Relaxed structures: P63/mmc Ti(0001) on P42/nmc ZrO2(100)

10 cells of Ti(0001) on 4 of ZrO2(100), with [1-100] along [001]; the film is strained by +2.5% and −1.8% in the plane and −0.4% along its normal. The learned potential PET-MAD placed the film on the substrate, for up to three pairs of terminations. DFT then relaxed up to 6 Å on each side of the interface, with the rest of the substrate held and the rest of the film rigid, and the same atoms of each slab alone.

The interface (O88Ti50Zr44), relaxed in r2SCAN+rVV10:
182
Lattice="0 5.2012 0 -14.3834 0 0 0 0 43.2" pbc="T T F"
O -12.586 0.977 6.864
O -8.991 0.977 6.864
O -5.395 0.977 6.864
O -1.799 0.977 6.864
O -12.586 3.428 6.919
O -8.99 3.428 6.919
O -5.395 3.428 6.919
O -1.799 3.428 6.919
Zr -10.788 2.107 7.203
Zr -7.192 2.107 7.203
Zr -3.596 2.107 7.203
Zr 0 2.107 7.203
Zr -12.585 4.759 8.469
Zr -8.989 4.759 8.469
Zr -5.393 4.759 8.469
Zr -1.797 4.759 8.469
O -14.382 0.749 8.723
O -10.786 0.749 8.723
O -7.19 0.749 8.723
O -3.594 0.749 8.723
O -10.789 3.389 8.756
O -7.193 3.389 8.756
O -3.597 3.389 8.756
O -0.001 3.389 8.756
O -12.588 4.185 10.533
O -8.992 4.185 10.533
O -5.396 4.185 10.533
O -1.8 4.185 10.533
O -12.585 1.598 10.687
O -8.989 1.598 10.687
O -5.393 1.598 10.687
O -1.797 1.598 10.687
Zr -14.381 2.546 10.69
Zr -10.785 2.546 10.69
Zr -7.189 2.546 10.69
Zr -3.593 2.546 10.69
Zr -12.585 0 12.375
Zr -8.99 0 12.375
Zr -5.394 0 12.375
Zr -1.798 0 12.375
O -10.787 1.041 12.375
O -7.192 1.041 12.375
O -3.596 1.041 12.375
O 0 1.041 12.375
O -10.787 3.642 12.375
O -7.192 3.642 12.375
O -3.596 3.642 12.375
O 0 3.642 12.375
O -12.585 1.559 14.173
O -8.99 1.559 14.173
O -5.394 1.559 14.173
O -1.798 1.559 14.173
Zr -10.787 2.601 14.173
Zr -7.192 2.601 14.173
Zr -3.596 2.601 14.173
Zr 0 2.601 14.173
O -12.585 4.16 14.173
O -8.99 4.16 14.173
O -5.394 4.16 14.173
O -1.798 4.16 14.173
Zr -12.585 0 15.97
Zr -8.99 0 15.97
Zr -5.394 0 15.97
Zr -1.798 0 15.97
O -10.787 1.041 15.97
O -7.192 1.041 15.97
O -3.596 1.041 15.97
O 0 1.041 15.97
O -10.787 3.642 15.97
O -7.192 3.642 15.97
O -3.596 3.642 15.97
O 0 3.642 15.97
O -12.585 1.559 17.768
O -8.99 1.559 17.768
O -5.394 1.559 17.768
O -1.798 1.559 17.768
Zr -10.787 2.601 17.768
Zr -7.192 2.601 17.768
Zr -3.596 2.601 17.768
Zr 0 2.601 17.768
O -12.585 4.16 17.768
O -8.99 4.16 17.768
O -5.394 4.16 17.768
O -1.798 4.16 17.768
Zr -12.585 0 19.566
Zr -8.99 0 19.566
Zr -5.394 0 19.566
Zr -1.798 0 19.566
O -10.787 1.041 19.566
O -7.192 1.041 19.566
O -3.596 1.041 19.566
O 0 1.041 19.566
O -10.787 3.642 19.566
O -7.192 3.642 19.566
O -3.596 3.642 19.566
O 0 3.642 19.566
O -1.78 1.486 21.325
Zr -0.018 2.559 21.296
O -12.573 4.117 21.293
O -5.395 4.139 21.322
O -1.83 4.07 21.316
O -12.588 1.51 21.397
Zr -10.733 2.606 21.367
Zr -3.641 2.601 21.385
Zr -7.186 2.808 21.411
O -8.984 4.152 21.365
O -8.929 1.555 21.541
O -5.49 1.545 21.657
O -14.362 3.74 22.973
O -10.847 3.789 23.053
O -3.639 3.783 23.069
Zr -12.632 5.148 23.072
Zr -1.755 5.076 23.107
O -7.137 4.024 23.179
O -3.34 1.142 23.297
O -10.941 1.148 23.407
O -0.027 1.1 23.381
Zr -9.091 5.173 23.354
Zr -5.259 5.163 23.37
O -8.194 1.401 24.327
O -5.487 1.589 24.607
Zr -3.477 2.596 24.916
Zr -11.114 2.784 24.886
Zr -0.044 2.774 24.855
O -1.757 4.048 24.906
O -12.714 4.16 24.947
Zr -7.059 3.027 25.201
O -9.245 4.061 25.192
O -4.975 4.16 25.319
O -12.845 1.729 25.899
O -1.591 1.663 25.886
O -10.114 1.48 26.109
Ti -8.432 0.517 26.485
Ti -5.62 0.611 26.478
Ti -0.018 0.83 27.153
Ti -9.705 3.173 27.206
Ti -1.558 3.423 27.215
Ti -11.492 0.799 27.311
Ti -2.924 0.954 27.335
Ti -12.914 3.42 27.268
Ti -4.505 3.324 27.369
Ti -7.128 2.679 27.822
Ti -0.032 2.462 29.43
Ti -9.985 4.957 29.421
Ti -4.407 5.023 29.438
Ti -7.192 5.112 29.355
Ti -11.506 2.561 29.492
Ti -13.007 5.108 29.484
Ti -1.428 5.075 29.457
Ti -2.848 2.558 29.585
Ti -8.783 2.332 29.665
Ti -5.613 2.349 29.697
Ti -11.515 0.807 31.799
Ti -8.638 0.807 31.799
Ti -5.762 0.807 31.799
Ti -2.885 0.807 31.799
Ti -0.008 0.807 31.799
Ti -12.953 3.408 31.799
Ti -10.077 3.408 31.799
Ti -7.2 3.408 31.799
Ti -4.323 3.408 31.799
Ti -1.447 3.408 31.799
Ti -11.514 2.429 34.149
Ti -8.637 2.429 34.149
Ti -5.761 2.429 34.149
Ti -2.884 2.429 34.149
Ti -0.007 2.429 34.149
Ti -12.953 5.029 34.149
Ti -10.076 5.029 34.149
Ti -7.199 5.029 34.149
Ti -4.322 5.029 34.149
Ti -1.446 5.029 34.149
Ti -11.522 0.77 36.314
Ti -8.645 0.77 36.314
Ti -5.769 0.77 36.314
Ti -2.892 0.77 36.314
Ti -0.015 0.77 36.314
Ti -12.96 3.37 36.314
Ti -10.084 3.37 36.314
Ti -7.207 3.37 36.314
Ti -4.33 3.37 36.314
Ti -1.454 3.37 36.314

The strained slab of P63/mmc Ti(0001) alone (Ti50), relaxed in r2SCAN+rVV10:
50
Lattice="0 5.2012 0 -14.3834 0 0 0 0 22.4" pbc="T T F"
Ti -14.381 0.681 6.703
Ti -11.504 0.681 6.705
Ti -8.627 0.68 6.703
Ti -5.751 0.68 6.704
Ti -2.875 0.681 6.704
Ti -12.943 3.281 6.702
Ti -10.067 3.283 6.705
Ti -7.189 3.282 6.702
Ti -4.313 3.281 6.703
Ti -1.436 3.282 6.706
Ti -14.38 2.323 8.853
Ti -11.505 2.324 8.853
Ti -8.627 2.324 8.852
Ti -5.751 2.324 8.854
Ti -2.876 2.324 8.854
Ti -12.944 4.924 8.853
Ti -10.066 4.927 8.855
Ti -7.19 4.924 8.853
Ti -4.312 4.923 8.853
Ti -1.436 4.927 8.854
Ti -14.378 0.702 11.2
Ti -11.502 0.702 11.2
Ti -8.625 0.702 11.2
Ti -5.748 0.702 11.2
Ti -2.872 0.702 11.2
Ti -12.94 3.303 11.2
Ti -10.063 3.303 11.2
Ti -7.187 3.303 11.2
Ti -4.31 3.303 11.2
Ti -1.433 3.303 11.2
Ti -14.378 2.324 13.55
Ti -11.501 2.324 13.55
Ti -8.624 2.324 13.55
Ti -5.748 2.324 13.55
Ti -2.871 2.324 13.55
Ti -12.939 4.925 13.55
Ti -10.063 4.925 13.55
Ti -7.186 4.925 13.55
Ti -4.309 4.925 13.55
Ti -1.433 4.925 13.55
Ti -11.509 0.665 15.714
Ti -8.632 0.665 15.714
Ti -5.755 0.665 15.714
Ti -2.879 0.665 15.714
Ti -0.002 0.665 15.714
Ti -12.947 3.265 15.714
Ti -10.071 3.265 15.714
Ti -7.194 3.265 15.714
Ti -4.317 3.265 15.714
Ti -1.44 3.265 15.714
